Relaxed structures from a DFT study of an O vacancy near the interface of monoclinic HfO2(001) on amorphous SiO2

They can include metastable forms and reference structures, such as a clean host or a free molecule. Learned potentials proposed many of the starting structures, and made any amorphous part.

A periodic cell (Hf50O177Si39, charge -2), relaxed in r2SCAN:
266
Lattice="11.4649 0 0 0.1224 11.5557 0 0 0 26.6217" pbc="T T T"
O 3.445 11.232 0.046
O 10.733 1.669 0.085
O 2.458 2.145 0.108
O 0.447 4.058 0.094
O 1.107 6.684 0.119
O 7.939 8.823 0.098
O 2.875 8.541 0.156
O 6.274 4.298 0.292
O 9.681 5.335 0.523
O 0.597 9.294 0.509
O 7.471 0.293 0.616
O 5.42 7.088 0.737
Hf 5.684 11.461 0.73
Hf 10.004 8.995 0.961
Hf 3.55 6.659 1.093
Hf 0.867 2.287 1.291
Hf 7.888 4.512 1.27
Hf 9.186 0.782 1.367
Hf 4.904 3.379 1.44
Hf 2.423 10.078 1.545
Hf 0.183 5.585 1.583
Hf 6.802 7.99 1.668
O 1.233 0.318 1.789
O 8.419 2.673 1.769
O 5.897 9.78 1.907
O 10.636 7.351 1.988
O 5.548 1.477 2.398
O 7.745 6.204 2.413
O 10.17 10.675 2.364
O 0.886 3.81 2.635
O 3.325 8.42 2.617
O 1.757 6.36 2.749
O 8.628 8.681 2.717
O 3.893 11.022 2.74
O 10.828 1.741 2.765
O 6.441 3.966 2.84
O 3.506 2.829 3.041
O 10.288 5.112 3.208
O 8.194 0.537 3.254
O 1.262 9.747 3.279
Hf 2.784 4.664 3.444
O 5.907 7.64 3.525
Hf 0.241 0.012 3.64
Hf 7.197 2.245 3.703
Hf 9.471 6.958 3.694
Hf 4.851 9.389 3.744
Hf 4.001 1.093 3.983
Hf 6.135 5.685 4.096
Hf 1.807 7.947 4.149
Hf 8.69 10.293 4.078
Hf 10.89 3.378 4.174
O 1.962 0.822 4.402
O 8.883 3.019 4.529
O 11.223 7.577 4.549
O 6.677 10.066 4.47
O 4.29 5.191 4.73
O 5.874 1.31 5.039
O 10.549 10.562 5.037
O 8.164 5.934 5.079
O 1.288 3.649 5.171
O 3.672 8.27 5.193
O 4.372 10.757 5.344
O 11.171 1.471 5.352
O 6.603 3.76 5.4
O 8.941 8.393 5.373
O 2.033 6.185 5.458
O 3.613 2.123 5.855
O 10.478 4.46 5.948
O 1.361 9.027 5.924
O 8.29 11.337 5.92
O 5.917 6.629 6.042
Hf 1.612 1.796 6.259
Hf 8.466 4.093 6.308
Hf 10.851 8.631 6.318
Hf 6.29 10.992 6.282
Hf 3.9 6.351 6.413
Hf 9.913 0.443 6.691
Hf 5.314 2.789 6.714
Hf 7.666 7.344 6.732
Hf 3.11 9.68 6.739
Hf 0.787 5.077 6.751
O 8.984 2.268 7.144
O 6.714 9.145 7.106
O 2.163 11.487 7.058
O 11.316 6.881 7.237
O 4.425 4.573 7.271
O 10.881 10.304 7.638
O 6.212 1.086 7.661
O 1.671 3.38 7.75
O 8.563 5.687 7.757
O 3.989 7.99 7.808
O 4.789 10.546 7.937
O 0.103 1.322 7.96
O 7.026 3.651 8.009
O 9.347 8.217 8.034
O 2.441 5.93 8.072
O 8.817 0.097 8.517
O 4.246 2.423 8.549
O 1.993 9.32 8.512
O 11.14 4.72 8.618
O 6.639 7.038 8.681
Hf 7.919 1.895 8.887
Hf 5.669 8.82 8.928
Hf 1.089 11.14 8.86
Hf 3.319 4.22 8.999
Hf 10.23 6.533 9.038
Hf 4.706 0.611 9.28
Hf 9.38 9.851 9.331
Hf 0.165 2.918 9.365
Hf 7.096 5.221 9.416
Hf 2.492 7.581 9.448
O 2.711 0.241 9.7
O 7.397 9.535 9.74
O 9.642 2.446 9.888
O 5.103 4.884 9.917
O 0.522 7.129 9.92
O 11.252 10.139 10.2
O 6.588 0.849 10.254
O 2.014 3.174 10.342
O 8.949 5.393 10.396
O 4.423 7.739 10.419
O 7.332 3.304 10.54
O 5.138 10.236 10.519
O 0.463 1.002 10.551
O 2.821 5.607 10.658
O 9.683 7.92 10.748
O 4.319 1.629 11.091
O 2.102 8.868 11.117
O 8.964 10.976 11.135
O 11.248 3.906 11.267
Hf 2.314 1.212 11.532
Hf 9.212 3.652 11.576
Hf 4.713 5.938 11.636
O 6.715 6.15 11.555
Hf 7.061 10.467 11.595
Hf 0.108 8.267 11.702
Hf 6.134 2.21 11.786
Hf 10.746 11.547 11.815
Hf 3.845 9.482 11.9
Hf 1.557 4.594 12.037
Hf 8.417 7.05 12.375
O 7.552 8.787 12.405
O 3.035 11.162 12.398
O 5.01 3.853 12.516
O 1.455 6.9 12.575
O 11.006 9.856 12.716
O 9.643 1.662 12.806
O 7.204 0.681 12.881
O 2.534 2.891 12.871
O 3.99 7.761 13.043
O 7.609 3.088 13.055
O 9.356 4.954 13.096
O 5.464 10.499 13.096
O 0.686 0.667 13.154
O 10.486 7.093 13.202
O 3.29 5.42 13.283
O 4.767 1.585 13.64
Si 8.249 1.716 13.639
Si 3.997 3.089 13.552
Si 2.705 6.906 13.595
O 0.486 4.799 13.679
Si 10.591 5.596 13.943
Si 5.023 0.032 14.245
O 1.585 9.818 14.277
O 8.069 6.936 14.377
Si 0.819 11.287 14.457
O 3.889 3.535 15.061
O 2.272 7.395 15.087
O 3.933 11.001 15.109
O 10.778 11.034 15.066
O 8.196 1.679 15.269
O 6.136 0.225 15.395
O 10.391 5.38 15.548
Si 1.578 8.789 15.541
O 8.92 9.14 15.579
O 1.519 0.409 15.71
Si 8.213 7.672 15.779
O 11.489 8.635 15.945
Si 10.329 9.784 16.004
Si 6.89 1.371 16.226
Si 2.886 11.107 16.314
O 5.989 2.72 16.444
O 6.756 7.832 16.448
Si 4.601 3.575 16.491
O 2.403 9.591 16.702
O 4.792 5.146 16.809
O 9.035 6.92 16.996
Si 10.246 5.858 17.08
O 3.511 2.96 17.504
O 10.24 10.336 17.506
O 3.399 0.306 17.585
O 0.153 6.564 17.573
O 7.226 0.765 17.689
O 4.553 7.7 17.675
Si 6.067 8.303 17.812
Si 4.191 6.136 17.948
O 6.31 9.892 17.886
O 2.609 5.958 18.118
O 10 4.696 18.233
Si 3.072 1.687 18.378
O 1.496 1.712 18.704
Si 7.039 11.078 18.712
Si 1.2 6.36 18.777
Si 10.069 10.577 19.078
O 6.616 7.691 19.226
O 4.94 5.661 19.296
O 8.47 10.672 19.376
O 10.735 0.372 19.465
O 1.357 7.717 19.618
O 3.989 1.754 19.69
Si 10.688 4.387 19.706
O 0.635 5.189 19.739
Si 0.381 1.47 19.863
O 10.755 9.364 19.91
O 5.964 11.414 19.863
O 11.009 2.837 19.995
Si 6.108 6.425 20.104
O 7.355 5.444 20.342
O 1.813 10.14 20.406
Si 0.743 8.914 20.491
Si 4.833 0.809 20.688
O 9.765 4.859 20.948
O 1.193 1.002 21.205
O 5.838 1.726 21.535
O 5.438 6.807 21.535
O 3.814 11.537 21.515
Si 8.299 5.022 21.591
Si 2.212 11.227 21.561
O 5.188 4.183 22.022
O 0.577 8.465 22.038
O 7.723 3.606 22.191
Si 6.224 3.001 22.439
Si 5.005 5.681 22.63
O 8.263 6.219 22.701
O 1.771 10.557 22.972
O 3.527 5.856 23.186
Si 0.768 9.326 23.409
O 6.008 5.772 23.891
O 10.787 9.835 23.887
O 6.055 2.448 23.953
Si 7.366 6.605 24.029
O 10.022 0.706 24.324
O 7.018 8.155 24.278
O 11.42 2.845 24.444
O 1.651 4.753 24.402
O 8.263 10.341 24.445
O 3.63 1.233 24.514
Si 3.186 5.137 24.624
O 1.363 8.422 24.6
O 10.63 5.356 24.728
O 4.05 3.784 24.816
Si 9.776 10.74 24.764
Si 4.76 2.356 24.924
Si 11.206 1.421 25.141
Si 0.315 4.281 25.101
O 1.121 0.54 25.213
O 8.155 6.046 25.319
Si 7.243 9.409 25.312
O 5.952 10.249 25.741
Si 2.646 0.847 25.765
O 3.508 6.072 25.835
Si 9.711 6.205 25.752
O 10.162 7.722 25.935
Si 1.39 8.181 26.205
O 5.153 1.911 26.444
O 9.955 10.717 26.375

A periodic cell (Hf50O177Si39, charge +2), relaxed in r2SCAN:
266
Lattice="11.4649 0 0 0.1224 11.5557 0 0 0 26.6217" pbc="T T T"
O 2.816 8.571 0.022
O 8.105 8.678 0.027
O 10.643 1.784 0.121
O 0.588 4.032 0.141
O 3.512 11.23 0.056
O 6.483 4.146 0.211
O 1.37 6.653 0.162
O 3.564 5.016 0.319
O 2.875 2.204 0.407
O 9.821 5.407 0.387
O 0.651 9.328 0.624
O 7.541 0.093 0.737
O 5.316 7.066 0.732
Hf 5.741 11.297 0.774
Hf 10.048 9.054 1.035
Hf 4.932 3.17 1.085
Hf 3.385 6.983 1.06
Hf 8.018 4.486 1.242
Hf 0.898 2.215 1.263
Hf 9.211 0.76 1.4
Hf 2.443 10.107 1.504
Hf 0.219 5.541 1.604
Hf 6.838 7.897 1.59
O 1.266 0.296 1.758
O 8.441 2.659 1.79
O 5.977 9.647 1.934
O 10.762 7.349 1.994
O 5.544 1.514 2.275
O 7.835 6.181 2.387
O 10.218 10.668 2.4
O 0.977 3.769 2.606
O 3.324 8.403 2.562
O 10.895 1.729 2.741
O 6.374 4.045 2.717
O 2.019 6.15 2.683
O 8.666 8.66 2.692
O 4.011 11.006 2.685
O 3.642 3.056 2.925
O 10.332 5.08 3.133
O 8.224 0.575 3.294
O 1.355 9.769 3.308
O 5.934 7.55 3.439
Hf 7.182 2.308 3.642
Hf 0.281 0.007 3.676
Hf 9.533 6.984 3.692
Hf 4.923 9.372 3.749
Hf 4.026 1.164 3.897
Hf 2.604 4.527 3.869
Hf 6.353 5.674 4.134
Hf 8.708 10.309 4.098
Hf 10.855 3.335 4.168
Hf 1.814 7.953 4.164
O 2.006 0.895 4.316
O 4.345 5.389 4.388
O 8.878 3.048 4.482
O 11.292 7.516 4.538
O 6.706 10.023 4.456
O 5.869 1.342 4.946
O 10.593 10.566 5.032
O 1.289 3.657 5.149
O 8.252 5.944 5.056
O 3.696 8.267 5.13
O 11.216 1.477 5.335
O 6.627 3.795 5.332
O 9.005 8.391 5.335
O 4.403 10.775 5.293
O 2.088 6.086 5.394
O 3.608 2.245 5.708
O 10.5 4.422 5.923
O 1.4 8.972 5.896
O 8.307 11.31 5.906
O 5.979 6.59 6.004
Hf 1.64 1.763 6.288
Hf 8.489 4.079 6.341
Hf 10.869 8.638 6.343
Hf 6.3 10.984 6.286
Hf 3.962 6.387 6.371
Hf 9.925 0.435 6.717
Hf 5.334 2.788 6.682
Hf 3.151 9.686 6.729
Hf 0.761 5.095 6.827
Hf 7.709 7.371 6.768
O 2.192 11.486 6.995
O 8.996 2.264 7.11
O 4.392 4.569 7.114
O 6.719 9.143 7.068
O 11.328 6.887 7.226
O 6.21 1.081 7.598
O 10.904 10.287 7.618
O 1.661 3.364 7.701
O 8.578 5.679 7.724
O 4.019 7.971 7.732
O 0.121 1.295 7.939
O 4.793 10.54 7.902
O 7.018 3.645 7.96
O 2.453 5.934 8.013
O 9.349 8.22 7.997
O 8.825 0.098 8.486
O 4.234 2.429 8.454
O 2.027 9.331 8.465
O 11.155 4.727 8.606
O 6.67 7.055 8.644
Hf 7.914 1.893 8.894
Hf 5.666 8.826 8.939
Hf 1.095 11.129 8.881
Hf 3.321 4.233 8.963
Hf 10.209 6.546 9.075
Hf 4.681 0.623 9.271
Hf 0.153 2.904 9.379
Hf 7.1 5.231 9.423
Hf 9.365 9.846 9.359
Hf 2.478 7.583 9.451
O 2.697 0.277 9.661
O 7.377 9.557 9.712
O 5.093 4.903 9.833
O 9.63 2.439 9.859
O 0.513 7.134 9.891
O 6.567 0.878 10.211
O 11.25 10.168 10.177
O 2.024 3.205 10.296
O 8.968 5.369 10.336
O 4.423 7.76 10.364
O 0.463 1.026 10.543
O 7.326 3.315 10.513
O 5.115 10.261 10.488
O 2.824 5.632 10.596
O 9.668 7.952 10.689
O 4.299 1.645 11.049
O 2.091 8.879 11.07
O 8.938 11.005 11.097
O 11.236 3.874 11.241
O 6.712 6.156 11.494
Hf 2.301 1.249 11.554
Hf 9.195 3.654 11.589
Hf 4.697 5.943 11.608
Hf 7.029 10.515 11.591
Hf 11.541 8.296 11.689
Hf 10.595 0.039 11.816
Hf 6.108 2.237 11.78
Hf 3.833 9.502 11.889
Hf 1.543 4.617 12.011
O 2.976 11.165 12.342
O 4.987 3.892 12.435
O 7.505 8.832 12.383
O 1.424 6.896 12.505
Hf 8.34 7.087 12.472
O 10.932 9.876 12.664
O 7.177 0.714 12.848
O 9.6 1.701 12.788
O 2.533 2.932 12.88
O 7.578 3.117 13.039
O 3.964 7.742 12.977
O 9.313 5.009 13.056
O 5.407 10.564 13.054
O 0.636 0.659 13.156
O 3.256 5.421 13.212
O 10.428 7.143 13.172
Si 2.667 6.905 13.544
O 4.731 1.649 13.629
Si 8.208 1.744 13.647
Si 4.003 3.186 13.559
O 0.442 4.822 13.61
Si 10.567 5.64 13.902
Si 4.96 0.075 14.239
O 1.504 9.783 14.216
O 7.895 6.981 14.409
Si 0.728 11.248 14.452
O 4.077 3.769 15.021
O 2.2 7.358 15.019
O 10.675 10.984 15.023
O 3.847 11.041 15.054
O 8.135 1.692 15.263
O 6.088 0.225 15.367
O 10.387 5.467 15.487
Si 1.495 8.745 15.485
O 8.816 9.098 15.639
O 1.417 0.338 15.715
Si 8.058 7.659 15.865
O 11.405 8.598 15.876
Si 10.245 9.746 16.001
Si 6.843 1.345 16.242
Si 2.807 11.044 16.282
O 5.926 2.663 16.518
Si 4.559 3.548 16.543
O 6.648 7.822 16.62
O 2.357 9.514 16.628
Si 10.159 5.847 17.033
O 8.875 6.808 16.992
O 3.313 2.806 17.248
O 4.759 5.014 17.177
O 10.217 10.3 17.502
O 3.282 0.192 17.59
O 11.416 6.664 17.633
O 7.205 0.684 17.665
O 4.387 7.638 17.687
Si 5.861 8.296 17.942
O 9.988 4.567 18.044
O 2.391 5.912 17.997
O 6.107 9.889 17.973
Si 3.977 6.114 18.084
Si 2.904 1.623 18.255
O 1.335 1.651 18.611
Si 6.948 11.052 18.727
Si 1.051 6.37 18.765
Si 9.98 10.529 19.069
O 8.374 10.565 19.353
O 10.592 0.346 19.483
O 3.838 1.786 19.546
O 6.226 7.781 19.468
Si 10.571 4.338 19.562
O 4.423 5.868 19.624
O 1.329 7.697 19.63
O 0.476 5.195 19.718
Si 0.253 1.449 19.804
O 10.706 9.341 19.911
O 5.934 11.531 19.89
O 10.901 2.822 19.963
O 6.916 5.467 20.37
Si 5.696 6.524 20.356
O 1.771 10.15 20.408
Si 0.705 8.915 20.464
Si 4.707 0.918 20.583
O 9.486 4.857 20.637
O 1.09 1.031 21.152
O 5.604 2 21.361
Si 8.106 5.091 21.386
O 3.607 0.095 21.483
Si 2.136 11.29 21.516
O 5.209 6.8 21.914
O 0.564 8.487 22.032
O 7.583 3.73 22.138
Si 6.128 3.071 22.406
O 8.303 6.364 22.406
O 4.979 4.229 22.535
O 1.685 10.668 22.974
Si 5.064 5.737 23.14
Si 0.756 9.373 23.364
O 6.207 2.201 23.799
Si 7.64 6.736 23.83
O 10.76 9.809 23.917
O 6.397 5.754 24.046
O 7.156 8.243 24.137
O 10.151 0.72 24.343
O 3.909 5.984 24.273
O 11.354 2.968 24.454
O 8.29 10.473 24.549
O 3.688 1.258 24.564
O 1.378 8.495 24.575
O 2.098 4.305 24.7
O 11.18 5.551 24.724
Si 9.837 10.778 24.792
Si 5.048 2.101 24.871
O 8.663 6.349 25.001
Si 0.57 4.258 25.132
Si 11.188 1.563 25.197
O 4.554 3.587 25.259
Si 3.499 4.795 25.302
Si 7.346 9.379 25.282
O 1.209 0.935 25.555
Si 10.097 6.312 25.647
O 6.007 10.071 25.823
Si 2.812 0.974 25.905
O 10.723 7.785 25.987
Si 1.144 8.178 26.145
O 5.489 1.609 26.358
O 10.046 10.734 26.414

A periodic cell (Hf50O177Si39, charge +1, net moment 1 μB), relaxed in r2SCAN:
266
Lattice="11.4649 0 0 0.1224 11.5557 0 0 0 26.6217" pbc="T T T"
O 10.499 1.831 0.111
O 0.547 4.077 0.054
O 2.889 8.577 0.107
O 7.922 8.8 0.12
O 3.432 11.293 0.079
O 1.134 6.747 0.193
O 6.144 4.139 0.268
O 2.814 2.288 0.493
O 9.686 5.304 0.543
O 0.607 9.335 0.511
O 7.452 0.207 0.646
Hf 5.681 11.351 0.666
O 5.352 6.903 0.981
Hf 9.992 9.02 0.988
Hf 3.418 6.807 1.076
Hf 0.79 2.234 1.219
Hf 7.755 4.495 1.206
Hf 4.781 3.108 1.335
Hf 9.124 0.786 1.399
Hf 0.13 5.572 1.576
Hf 2.408 10.115 1.559
Hf 6.806 7.956 1.689
O 1.202 0.324 1.773
O 8.309 2.698 1.778
O 5.828 9.691 1.874
O 10.681 7.368 2.016
O 5.485 1.448 2.338
O 7.768 6.154 2.449
O 10.138 10.697 2.402
O 0.942 3.782 2.549
O 3.285 8.406 2.599
O 10.823 1.762 2.733
O 1.896 6.226 2.694
O 8.616 8.667 2.713
O 6.294 4.024 2.786
O 3.874 10.998 2.764
O 3.58 2.928 3.155
O 10.376 5.135 3.242
O 8.165 0.585 3.289
O 1.25 9.755 3.28
O 5.96 7.625 3.562
Hf 0.214 0.02 3.661
Hf 7.156 2.314 3.683
Hf 9.505 6.985 3.716
Hf 2.588 4.581 3.792
Hf 4.856 9.375 3.761
Hf 3.975 1.085 4.014
Hf 1.788 7.955 4.147
Hf 8.677 10.315 4.096
Hf 10.851 3.355 4.164
Hf 6.325 5.692 4.164
O 1.944 0.83 4.385
O 4.315 5.42 4.412
O 6.662 10.087 4.431
O 8.858 3.064 4.489
O 11.255 7.547 4.557
O 5.863 1.341 5.013
O 10.559 10.563 5.044
O 1.3 3.639 5.12
O 8.232 5.941 5.107
O 3.663 8.26 5.162
O 11.158 1.479 5.336
O 4.375 10.756 5.336
O 6.604 3.798 5.366
O 2.054 6.083 5.391
O 8.968 8.396 5.358
O 3.59 2.096 5.862
O 1.377 8.98 5.906
O 8.288 11.302 5.925
O 10.496 4.386 5.965
O 5.958 6.561 6.058
Hf 1.595 1.74 6.3
Hf 10.855 8.63 6.345
Hf 6.288 10.976 6.297
Hf 8.476 4.071 6.356
Hf 3.933 6.372 6.378
Hf 9.908 0.425 6.718
Hf 5.322 2.764 6.711
Hf 0.761 5.078 6.815
Hf 7.7 7.353 6.786
Hf 3.122 9.666 6.753
O 2.149 11.456 7.029
O 8.965 2.245 7.116
O 4.351 4.538 7.111
O 6.702 9.124 7.069
O 11.319 6.872 7.234
O 6.21 1.058 7.641
O 10.888 10.278 7.638
O 1.649 3.356 7.711
O 8.579 5.659 7.765
O 4.01 7.956 7.76
O 0.103 1.292 7.947
O 4.784 10.525 7.924
O 7.011 3.636 7.985
O 2.444 5.926 8.029
O 9.347 8.203 8.019
O 8.831 0.092 8.515
O 4.272 2.436 8.521
O 2.012 9.306 8.496
O 11.157 4.721 8.628
O 6.676 7.046 8.677
Hf 7.912 1.883 8.905
Hf 5.668 8.813 8.945
Hf 1.089 11.118 8.884
Hf 3.32 4.216 8.975
Hf 10.222 6.53 9.081
Hf 4.7 0.606 9.286
Hf 0.16 2.898 9.382
Hf 7.1 5.216 9.443
Hf 9.381 9.837 9.36
Hf 2.493 7.562 9.463
O 2.705 0.26 9.662
O 7.39 9.55 9.707
O 5.092 4.899 9.846
O 9.635 2.448 9.86
O 0.527 7.111 9.916
O 6.59 0.849 10.241
O 11.264 10.137 10.199
O 2.029 3.183 10.3
O 8.969 5.387 10.399
O 4.434 7.741 10.386
O 0.46 1 10.544
O 7.332 3.3 10.531
O 5.133 10.239 10.505
O 2.829 5.611 10.628
O 9.687 7.932 10.716
O 4.316 1.622 11.066
O 2.112 8.848 11.101
O 8.966 10.963 11.127
O 11.253 3.865 11.261
Hf 2.311 1.215 11.538
O 6.714 6.115 11.512
Hf 9.213 3.629 11.599
Hf 4.706 5.921 11.632
Hf 7.056 10.469 11.599
Hf 0.112 8.258 11.713
Hf 6.129 2.2 11.795
Hf 10.748 11.545 11.834
Hf 3.859 9.471 11.903
Hf 1.555 4.596 12.038
O 3.023 11.146 12.347
Hf 8.405 7.034 12.391
O 7.518 8.763 12.356
O 5.003 3.856 12.477
O 1.462 6.881 12.562
O 10.987 9.839 12.703
O 9.635 1.665 12.791
O 7.209 0.672 12.87
O 2.539 2.893 12.852
O 7.604 3.077 13.049
O 4.007 7.711 12.998
O 0.694 0.659 13.142
O 9.35 4.942 13.094
O 5.457 10.511 13.077
O 10.479 7.077 13.164
O 3.283 5.395 13.264
Si 3.999 3.106 13.548
O 4.771 1.595 13.61
Si 8.246 1.708 13.649
Si 2.711 6.888 13.589
O 0.475 4.787 13.656
Si 10.587 5.592 13.942
Si 5.026 0.041 14.244
O 1.586 9.818 14.253
O 8.062 6.943 14.362
Si 0.826 11.29 14.463
O 3.912 3.556 15.05
O 10.778 11.037 15.044
O 2.282 7.398 15.064
O 3.923 11.007 15.075
O 8.199 1.672 15.27
O 6.138 0.235 15.385
O 10.407 5.407 15.539
Si 1.579 8.789 15.525
O 8.92 9.143 15.543
O 1.525 0.41 15.706
Si 8.208 7.682 15.775
O 11.487 8.636 15.912
Si 10.326 9.785 15.989
Si 6.889 1.374 16.237
Si 2.894 11.103 16.304
O 5.992 2.722 16.436
O 6.75 7.835 16.433
Si 4.607 3.579 16.497
O 2.409 9.586 16.68
O 4.804 5.142 16.833
O 9.036 6.932 16.98
Si 10.255 5.88 17.077
O 3.503 2.951 17.484
O 10.233 10.328 17.492
O 3.416 0.299 17.566
O 0.152 6.597 17.577
O 7.214 0.768 17.698
O 4.551 7.705 17.662
Si 6.06 8.315 17.797
O 6.302 9.902 17.854
Si 4.191 6.144 17.954
O 2.609 5.968 18.102
O 10.009 4.706 18.211
Si 3.059 1.676 18.353
O 1.482 1.681 18.674
Si 7.026 11.07 18.709
Si 1.207 6.373 18.772
Si 10.057 10.571 19.065
O 6.609 7.721 19.223
O 4.925 5.696 19.324
O 8.459 10.659 19.368
O 10.722 0.364 19.461
O 1.373 7.719 19.634
O 3.957 1.733 19.677
Si 10.707 4.387 19.672
O 0.649 5.189 19.722
Si 0.37 1.465 19.836
O 10.758 9.364 19.9
O 5.938 11.38 19.862
O 11.009 2.837 19.965
Si 6.107 6.462 20.105
O 7.359 5.486 20.351
O 1.819 10.145 20.449
Si 0.743 8.921 20.482
Si 4.81 0.794 20.664
O 9.787 4.863 20.921
O 1.177 1.022 21.197
O 5.83 1.744 21.466
O 3.677 0.011 21.558
Si 8.327 5.019 21.554
O 5.462 6.829 21.563
Si 2.194 11.261 21.578
O 0.565 8.485 22.043
O 7.734 3.604 22.142
O 5.18 4.196 22.053
Si 6.239 3.001 22.362
Si 5.039 5.702 22.647
O 8.333 6.171 22.724
O 1.711 10.63 23.022
O 3.585 5.898 23.281
Si 0.76 9.341 23.397
O 6.098 2.397 23.876
O 6.048 5.773 23.913
Si 7.426 6.568 24.016
O 10.787 9.792 23.966
O 10.122 0.683 24.337
O 7.126 8.13 24.266
O 11.196 2.986 24.423
O 1.728 4.606 24.358
O 8.282 10.385 24.509
O 3.553 1.352 24.572
Si 3.233 5.085 24.642
O 1.367 8.419 24.59
O 10.745 5.518 24.765
Si 9.811 10.744 24.806
Si 4.842 2.341 24.86
O 4.174 3.794 24.885
Si 0.337 4.343 25.059
Si 11.08 1.605 25.204
Si 7.28 9.379 25.295
O 8.168 6.007 25.358
O 1.127 1.084 25.666
O 5.936 10.155 25.708
Si 9.719 6.221 25.789
Si 2.761 1.069 25.959
O 3.417 5.922 25.971
O 10.151 7.74 26.01
Si 1.361 8.226 26.184
O 5.252 1.764 26.347
O 9.969 10.754 26.429
